Relaxed surfaces of Li6MgTe4 (Fd-3m)

Miller indices refer to the conventional cell with roughly a = 13.0 Å. A slab's termination, or an adsorbate's site, needn't be the most stable one. Unless it was free, the lattice is the bulk crystal's, which may come from another functional.

A (111) slab (24 Li, 4 Mg and 16 Te atoms), relaxed in r2SCAN+rVV10:
44
Lattice="9.2024 0 0 -4.6012 7.9695 0 0 0 27.5694" pbc="T T F"
Li 2.301 1.314 7.416
Li -0.012 5.32 7.416
Li 4.614 5.32 7.416
Te 2.301 3.985 8.103
Te -2.301 4.043 8.164
Te -4.55 7.94 8.164
Te -0.051 7.94 8.164
Li -0.135 2.579 9.041
Li 4.736 2.579 9.041
Li 2.301 6.797 9.041
Mg -2.301 6.641 9.19
Mg 2.301 3.985 10.922
Li 4.647 0.026 11.024
Li 9.157 0.026 11.024
Li 6.902 3.932 11.024
Te 0.04 2.679 11.879
Te 4.561 2.679 11.879
Te 2.301 6.595 11.879
Te -2.301 6.641 11.966
Li 2.301 1.277 12.905
Li -0.044 5.339 12.905
Li 4.646 5.339 12.905
Li -0.044 2.631 14.664
Li 4.646 2.631 14.664
Li 2.301 6.693 14.664
Te 6.902 1.328 15.603
Te 2.301 1.374 15.691
Te 0.04 5.29 15.691
Te 4.561 5.29 15.691
Li -2.301 4.037 16.545
Li -4.556 7.943 16.545
Li -0.045 7.943 16.545
Mg 2.301 3.985 16.647
Mg 6.902 1.328 18.379
Li 2.301 1.173 18.528
Li -0.135 5.391 18.528
Li 4.736 5.391 18.528
Te 4.652 0.029 19.405
Te 9.152 0.029 19.405
Te 6.902 3.926 19.405
Te 2.301 3.985 19.467
Li -0.012 2.649 20.153
Li 4.614 2.649 20.153
Li 2.301 6.655 20.153

A (331) slab (48 Li, 8 Mg and 32 Te atoms), relaxed in r2SCAN+rVV10:
88
Lattice="9.2024 0 0 4.6012 20.0563 0 0 0 28.6214" pbc="T T F"
Li 4.617 3.075 7.403
Li 9.187 3.075 7.403
Te 2.301 1.55 7.622
Te 6.902 1.553 7.618
Li 4.586 0.095 8.116
Li 9.217 0.095 8.116
Li 2.301 6.749 8.902
Te 4.547 5.216 9.08
Te 9.257 5.216 9.08
Mg 2.301 3.619 9.541
Li 6.902 3.795 9.481
Li 2.301 0.382 10.3
Mg 6.902 0.562 10.263
Li 4.611 10.494 10.39
Li 9.193 10.494 10.39
Te 2.301 8.991 10.526
Te 6.902 9.032 10.605
Te 4.546 18.99 10.575
Te 9.258 18.99 10.575
Li 4.738 7.328 10.862
Li 9.066 7.328 10.862
Li 11.503 17.501 11.086
Li 4.639 4.22 11.756
Li 9.164 4.22 11.756
Li 6.902 14.214 11.81
Te 2.301 2.599 12.116
Te 6.902 2.642 12.095
Te 4.647 12.662 12.051
Te 9.156 12.662 12.051
Li 11.503 11.263 12.436
Li 4.566 1.039 12.512
Li 9.237 1.039 12.512
Mg 6.902 11.081 12.512
Mg 2.301 7.941 13.144
Li 4.662 17.943 13.139
Li 9.141 17.943 13.139
Li 6.902 7.858 13.199
Te 4.563 6.376 13.531
Te 9.241 6.376 13.531
Te 6.902 16.354 13.527
Te 11.503 16.375 13.609
Li 2.301 4.682 13.945
Li 4.543 14.739 13.901
Li 9.261 14.739 13.901
Li 6.902 1.652 14.677
Li 4.543 11.651 14.72
Li 9.261 11.651 14.72
Te 2.301 10.015 15.012
Te 6.902 10.035 15.095
Te 9.241 20.014 15.09
Te 13.765 20.014 15.09
Li 6.902 18.532 15.422
Li 4.662 8.447 15.483
Li 9.141 8.447 15.483
Mg 11.503 18.449 15.477
Li 4.636 5.294 16.109
Li 9.167 5.294 16.109
Mg 6.902 15.309 16.109
Li 11.503 15.127 16.185
Te 2.301 3.691 16.527
Te 6.902 3.734 16.506
Te 4.647 13.728 16.57
Te 9.156 13.728 16.57
Li 6.902 12.176 16.811
Li 4.563 2.114 16.865
Li 9.24 2.114 16.865
Li 2.301 8.888 17.535
Li 4.738 19.062 17.759
Li 9.066 19.062 17.759
Te 4.546 7.399 18.047
Te 9.258 7.399 18.047
Te 6.902 17.358 18.016
Te 11.503 17.399 18.095
Li 4.611 15.896 18.232
Li 9.193 15.896 18.232
Li 6.902 5.951 18.322
Mg 2.301 5.772 18.359
Li 2.301 2.538 19.14
Mg 6.902 2.714 19.081
Te 4.656 1.117 19.541
Te 9.148 1.117 19.541
Li 11.503 19.641 19.719
Li 4.616 6.238 20.505
Li 9.188 6.238 20.505
Te 2.301 4.781 21.004
Te 6.902 4.783 21
Li 4.586 3.258 21.219
Li 9.218 3.258 21.219

A (110) slab (36 Li, 6 Mg and 24 Te atoms), relaxed in r2SCAN+rVV10:
66
Lattice="9.2024 0 0 0 13.0142 0 0 0 28.2465" pbc="T T F"
Te 2.301 0.003 7.237
Te 6.902 13.011 7.237
Li 4.62 1.533 7.381
Li 9.183 1.533 7.381
Li 0.019 11.481 7.381
Li 4.582 11.481 7.381
Te 0.052 3.238 9.502
Te 4.549 3.238 9.502
Te 4.653 9.776 9.502
Te 9.151 9.776 9.502
Mg 2.301 1.583 9.575
Li 6.902 1.754 9.564
Li 2.301 11.26 9.564
Mg 6.902 11.431 9.575
Li 2.301 4.802 9.651
Li 6.902 8.212 9.651
Te 6.902 0.018 11.837
Li 4.673 4.86 11.752
Li 9.131 4.86 11.752
Te 2.301 6.488 11.837
Te 6.902 6.526 11.837
Li 0.071 8.154 11.752
Li 4.53 8.154 11.752
Te 2.301 12.997 11.837
Li 4.641 1.635 11.867
Li 9.162 1.635 11.867
Li 0.04 11.379 11.867
Li 4.561 11.379 11.867
Li 2.301 1.539 14.123
Te 0.031 3.279 14.123
Te 4.57 3.279 14.123
Li 6.902 4.781 14.123
Mg 2.301 4.883 14.123
Mg 6.902 8.131 14.123
Li 2.301 8.234 14.123
Te 4.633 9.735 14.123
Te 9.171 9.735 14.123
Li 6.902 11.475 14.123
Te 6.902 0.018 16.409
Li 4.641 1.635 16.379
Li 9.162 1.635 16.379
Te 2.301 6.488 16.409
Te 6.902 6.526 16.409
Li 0.04 11.379 16.379
Li 4.561 11.379 16.379
Te 2.301 12.997 16.409
Li 4.673 4.86 16.494
Li 9.131 4.86 16.494
Li 0.071 8.154 16.494
Li 4.53 8.154 16.494
Li 2.301 4.802 18.595
Li 6.902 8.212 18.595
Mg 2.301 1.583 18.671
Li 6.902 1.754 18.683
Te 0.052 3.238 18.744
Te 4.549 3.238 18.744
Te 4.653 9.776 18.744
Te 9.151 9.776 18.744
Li 2.301 11.26 18.683
Mg 6.902 11.431 18.671
Li 4.62 1.533 20.866
Li 9.183 1.533 20.866
Li 0.019 11.481 20.866
Li 4.582 11.481 20.866
Te 2.301 0.003 21.009
Te 6.902 13.011 21.009

A (111) slab (36 Li, 6 Mg and 24 Te atoms), relaxed in r2SCAN+rVV10 with the first 28 atoms held:
66
Lattice="9.2024 0 0 -4.6012 7.9695 0 0 0 35.0831" pbc="T T F"
Li 2.301 1.257 12.896
Li -0.061 5.348 12.896
Li 4.663 5.348 12.896
Li -0.061 2.621 14.674
Li 4.663 2.621 14.674
Li 2.301 6.712 14.674
Te 6.902 1.328 15.696
Te 2.301 1.359 15.674
Te 0.027 5.297 15.674
Te 4.574 5.297 15.674
Mg 2.301 3.985 16.602
Li -2.301 4.056 16.552
Li -4.54 7.934 16.552
Li -0.061 7.934 16.552
Li 2.301 1.257 18.531
Mg 6.902 1.328 18.481
Li -0.061 5.348 18.531
Li 4.663 5.348 18.531
Te 4.628 0.016 19.409
Te 9.175 0.016 19.409
Te 2.301 3.985 19.387
Te 6.902 3.954 19.409
Li 0.061 2.692 20.409
Li 4.54 2.692 20.409
Li 2.301 6.57 20.409
Li -2.301 4.056 22.188
Li -4.54 7.934 22.188
Li -0.061 7.934 22.188
Li 2.301 1.32 7.421
Li -0.007 5.317 7.421
Li 4.608 5.317 7.421
Te 2.301 3.985 8.12
Te -2.301 4.041 8.155
Te -4.552 7.941 8.155
Te -0.049 7.941 8.155
Li -0.134 2.579 9.044
Li 4.736 2.579 9.044
Li 2.301 6.797 9.044
Mg -2.301 6.641 9.173
Mg 2.301 3.985 10.945
Li 4.648 0.027 11.011
Li 9.156 0.027 11.011
Li 6.902 3.931 11.011
Te 0.034 2.676 11.883
Te 4.567 2.676 11.883
Te -2.301 6.641 11.944
Te 2.301 6.602 11.883
Te -2.301 6.641 23.139
Te -0.034 2.637 23.2
Te 4.635 2.637 23.2
Te 2.301 6.681 23.2
Mg 6.902 1.328 24.139
Li 2.301 1.382 24.072
Li 0.046 5.286 24.072
Li 4.555 5.286 24.072
Mg -2.301 6.641 25.91
Li 0.134 2.734 26.039
Li 4.467 2.734 26.039
Li 2.301 6.486 26.039
Te 2.301 1.272 26.928
Te -0.049 5.341 26.928
Te 4.65 5.341 26.928
Te 6.902 1.328 26.963
Li -2.301 3.993 27.662
Li -4.594 7.966 27.662
Li -0.007 7.966 27.662
